Relaxed surfaces of KAg2Au3 (P6/mmm)

Miller indices refer to the conventional cell with roughly a = 5.6 Å, c = 4.6 Å. A slab's termination, or an adsorbate's site, needn't be the most stable one. Unless it was free, the lattice is the bulk crystal's, which may come from another functional.

A (10-10) slab (4 Ag, 6 Au and 2 K atoms), relaxed in RPBE with the first 6 atoms held:
12
Lattice="4.6701 0 0 0 5.8585 0 0 0 24.0161" pbc="T T F"
K 0 0 6.245
Au 2.335 2.929 6.517
Ag 0 2.929 8.223
Au 2.335 1.465 9.067
Au 2.335 4.394 9.067
Ag 0 0 9.912
K 0 2.929 11.633
Au 2.335 0 11.651
Ag 0 0 13.552
Au 2.335 1.516 14.119
Au 2.335 4.343 14.119
Ag 0 2.929 14.913

A (10-10) slab (4 Ag, 6 Au and 2 K atoms), relaxed in RPBE with the first 6 atoms held:
12
Lattice="4.6701 0 0 0 5.8585 0 0 0 24.0161" pbc="T T F"
Ag 0 2.929 6.641
Au 2.335 1.516 7.443
Au 2.335 4.343 7.443
Ag 0 0 8.005
Au 2.335 0 9.912
K 0 2.929 9.912
Ag 0 0 11.749
Au 2.335 1.468 12.454
Au 2.335 4.39 12.454
Ag 0 2.929 13.302
Au 2.335 2.929 15.011
K 0 0 15.316

A (10-10) slab with CO added as an adsorbate (8 Ag, 12 Au, 1 C, 4 K and 1 O atoms), relaxed in RPBE with the first 12 atoms held:
26
Lattice="4.6701 5.8585 0 -4.6701 5.8585 0 0 0 24.0161" pbc="T T F"
Ag 0 2.929 6.641
Ag 0 8.788 6.641
Au -2.335 4.343 7.443
Au 2.335 4.343 7.443
Au -2.335 7.374 7.443
Au 2.335 7.374 7.443
Ag 0 0 8.005
Ag 0 5.859 8.005
K 0 2.929 9.912
Au -2.335 5.859 9.912
Au 2.335 5.859 9.912
K 0 8.788 9.912
Ag -4.669 5.858 11.697
Ag 0.001 5.859 11.697
Au -2.334 4.359 12.405
Au 2.336 7.357 12.406
Au 2.336 4.477 12.57
Au -2.334 7.239 12.569
Ag -0.03 2.929 13.269
Ag 0.033 8.787 13.271
Au -2.333 8.787 14.861
Au -2.334 2.926 15.057
K -0.002 5.856 15.27
K 4.668 5.86 15.27
C -2.331 8.783 16.803
O -2.323 8.783 17.971

A (10-10) slab with CO added as an adsorbate (8 Ag, 12 Au, 1 C, 4 K and 1 O atoms), relaxed in RPBE with the first 12 atoms held:
26
Lattice="4.6701 5.8585 0 -4.6701 5.8585 0 0 0 24.0161" pbc="T T F"
K 0 0 6.245
K 0 5.859 6.245
Au -2.335 2.929 6.517
Au 2.335 2.929 6.517
Ag 0 2.929 8.223
Ag 0 8.788 8.223
Au -2.335 4.394 9.067
Au 2.335 4.394 9.067
Au -2.335 7.323 9.067
Au 2.335 7.323 9.067
Ag 0 0 9.912
Ag 0 5.859 9.912
Au -2.336 5.862 11.65
K 0.001 8.788 11.62
K 0.001 2.93 11.683
Au 2.335 5.86 11.651
Ag 0 5.876 13.562
Ag 0 11.702 13.557
Au -2.312 4.33 14.097
Au 2.313 4.334 14.099
Au -2.36 7.384 14.101
Au 2.361 7.383 14.105
Ag 0.001 8.787 14.876
Ag -0.002 2.93 15.153
C 0.147 2.579 17.355
O 0.364 1.883 18.238
